Relaxed surfaces of Ho2HfN2O2 (Pbam)

Miller indices refer to the conventional cell with roughly a = 5.7 Å, b = 9.6 Å, c = 3.3 Å. A slab's termination, or an adsorbate's site, needn't be the most stable one. Unless it was free, the lattice is the bulk crystal's, which may come from another functional.

A (010) slab (4 Hf, 8 Ho, 8 N and 8 O atoms), relaxed in r2SCAN:
28
Lattice="3.3367 0 0 0 5.6826 0 0 0 33.6112" pbc="T T F"
O 1.668 1.743 7.789
Ho 0 0.526 8.214
N 0 4.268 9.269
Hf 1.668 2.914 9.563
N 0 1.527 10.147
Ho 0 5.275 11.366
O 1.668 3.636 11.584
O 1.668 0.793 12.472
Ho 0 2.437 12.733
N 0 4.32 13.985
Hf 1.668 0.015 14.433
N 0 1.374 14.82
Ho 0 3.237 16.044
O 1.668 4.876 16.386
O 1.668 2.035 17.225
Ho 0 0.396 17.567
N 0 4.215 18.791
Hf 1.668 2.856 19.178
N 0 1.478 19.626
Ho 0 5.278 20.878
O 1.668 3.634 21.139
O 1.668 0.795 22.027
Ho 0 2.434 22.245
N 0 4.368 23.464
Hf 1.668 0.073 24.048
N 0 1.426 24.342
Ho 0 3.367 25.397
O 1.668 4.585 25.822

A (111) slab (8 Hf, 16 Ho, 16 N and 16 O atoms), relaxed in r2SCAN:
56
Lattice="6.5898 0 0 1.6895 9.9823 0 0 0 25.514" pbc="T T F"
O 0.712 2.067 7.832
N 3.602 3.785 7.896
Ho 1.966 7.324 7.952
N 7.72 9.244 8.096
Ho 5.142 2.228 8.303
O 6.474 6.768 8.538
Hf 1.701 3.584 8.759
O 3.419 0.731 8.92
Ho 4.582 5.469 8.884
Hf 5.831 8.765 8.876
N 3.793 8.007 9.025
Ho 1.118 0.336 9.101
N 6.179 4.014 9.526
O 2.221 5.534 9.609
O 5.806 1.182 10.416
N 1.952 2.739 10.572
Ho 6.995 6.306 10.721
N 6.056 8.517 10.854
Ho 3.545 1.268 11.105
O 4.708 5.907 11.231
Hf 6.429 2.943 11.364
Hf 4.007 7.878 11.408
O 3.36 9.88 11.49
Ho 2.872 4.566 11.666
N 2.031 7.298 12.003
Ho 7.728 9.473 12.016
N 4.475 3.123 12.236
O 7.192 4.674 12.358
O 4.13 0.332 13.156
N 6.846 1.883 13.278
Ho 5.283 5.515 13.498
N 4.39 7.69 13.511
Ho 1.86 0.44 13.847
O 3.062 5.108 14.024
Hf 4.893 2.063 14.15
Hf 2.414 7.11 14.106
O 1.714 9.081 14.283
Ho 1.187 3.738 14.409
N 6.955 6.471 14.66
Ho 6.017 8.682 14.793
N 2.78 2.266 14.942
O 5.516 3.824 15.098
O 4.2 9.455 15.905
N 5.143 0.992 15.988
Ho 3.614 4.67 16.413
N 2.628 6.981 16.489
O 1.313 4.275 16.594
Hf 7.181 6.223 16.638
Ho 1.839 9.519 16.63
Hf 3.031 1.422 16.755
O 6.537 8.22 16.976
Ho 6.18 2.778 17.211
N 5.291 5.744 17.418
N 1.13 1.221 17.618
Ho 4.456 7.664 17.562
O 4.02 2.939 17.682

A (101) slab (8 Hf, 16 Ho, 16 N and 16 O atoms), relaxed in r2SCAN:
56
Lattice="6.5898 0 0 0 9.5586 0 0 0 26.9003" pbc="T T F"
N 3.615 4.454 7.807
O 0.718 2.906 8.164
Ho 4.417 6.319 8.183
Ho 5.153 3.055 8.551
Hf 1.671 4.641 8.623
O 2.311 6.697 8.886
N 6.015 0.266 9.143
N 6.228 5.422 9.098
O 3.402 1.934 9.575
Ho 0.44 7.865 9.611
Ho 1.102 1.585 9.879
Hf 4.156 0.078 10.096
O 4.697 7.593 10.316
N 1.9 4.372 10.6
N 2.085 9.071 10.609
O 5.791 2.862 10.828
Ho 2.85 6.498 11.106
Hf 6.423 4.83 11.266
Ho 3.527 3.137 11.485
O 0.577 6.772 11.73
N 4.47 5.214 12.045
N 4.412 0.423 12.053
O 1.669 1.948 12.3
Ho 5.323 7.889 12.561
Hf 2.297 9.538 12.74
Ho 6.038 1.686 12.903
O 3.047 7.604 13.168
N 0.249 4.377 13.387
N 0.343 9.156 13.513
O 4.135 2.825 13.732
Ho 1.144 6.465 13.998
Hf 4.885 4.759 14.16
Ho 1.859 3.109 14.339
O 5.513 6.727 14.6
N 2.77 5.202 14.847
N 2.712 0.434 14.855
O 0.015 1.993 15.17
Ho 3.655 7.916 15.415
Hf 0.759 0.051 15.634
Ho 4.332 1.719 15.794
O 1.391 7.641 16.072
N 5.097 4.292 16.291
N 5.282 9.151 16.301
O 2.485 2.814 16.585
Hf 3.026 4.857 16.804
Ho 6.08 6.364 17.021
Ho 0.152 3.086 17.29
O 3.78 6.713 17.325
N 0.954 0.643 17.803
N 1.167 5.045 17.757
O 4.871 1.918 18.015
Ho 2.029 7.834 18.349
Hf 5.511 9.421 18.277
Ho 2.765 1.54 18.718
O 6.464 7.685 18.736
N 3.567 9.234 19.093

A (121) slab (10 Hf, 20 Ho, 20 N and 20 O atoms), relaxed in r2SCAN with the first 28 atoms held:
70
Lattice="6.5898 0 0 -3.2107 11.1573 0 0 0 28.8146" pbc="T T F"
O 4.744 4.069 12.061
Ho 2.869 2.64 12.173
N 4.479 1.09 12.344
N -0.508 6.695 12.3
O 0.917 9.323 12.6
Hf 4.056 5.963 12.728
O 0.605 2.603 12.857
N -2.958 10.835 13.113
N 2.029 5.231 13.157
Ho -1.348 9.286 13.284
O 3.367 7.856 13.396
Ho 1.102 7.27 13.749
Hf 1.605 10.799 13.961
Ho 5.32 3.172 14.173
O 3.055 2.585 14.526
Ho 1.18 1.156 14.639
N 4.393 5.211 14.765
N -0.421 10.764 14.809
O -0.773 7.839 15.065
Hf 2.366 4.479 15.194
O 5.505 1.118 15.322
N 0.339 3.746 15.622
N 1.942 9.351 15.578
Ho 3.552 7.802 15.749
O 1.677 6.372 15.861
Ho -0.588 5.786 16.214
Hf -0.084 9.315 16.426
Ho 3.63 1.688 16.638
O 0.778 1.674 7.596
Ho 5.496 1.355 8.409
N 3.754 2.704 8.404
Hf 1.816 2.429 9.083
Ho 1.979 6.318 9.256
O -0.104 5.609 9.636
Ho 4.616 4.209 9.709
N 1.135 8.163 9.871
N -0.32 2.695 10.023
O 2.387 10.929 10.071
O 2.275 4.156 10.338
N 3.773 6.716 10.505
Hf -0.759 7.425 10.471
N 1.982 1.162 10.68
Ho 0.28 10.733 10.825
O -1.493 9.28 11.023
Ho 2.85 8.892 11.145
Hf -0.124 1.124 11.478
Ho 0.447 4.56 11.633
O 1.373 1.138 17.006
Ho 2.842 10.867 17.086
N 2.722 3.755 17.296
N -2.128 9.339 17.271
O 4.169 6.386 17.525
Hf 0.765 3.056 17.674
O 0.579 10.81 17.761
N 5.286 2.284 18.028
N 0.2 7.857 17.987
Ho 1.767 6.363 18.242
O -0.029 4.89 18.253
Ho 4.442 4.324 18.639
Hf -1.908 8.054 18.824
Ho 1.892 0.065 19.168
O 2.966 10.878 19.315
N 2.771 7.717 19.606
Ho 1.228 9.342 19.633
Hf 5.5 1.58 19.893
N 1 2.172 19.853
O -0.949 9.283 20.096
N 3.665 0.681 20.551
O 4.397 3.388 20.552
Ho 2.682 2.372 21.237
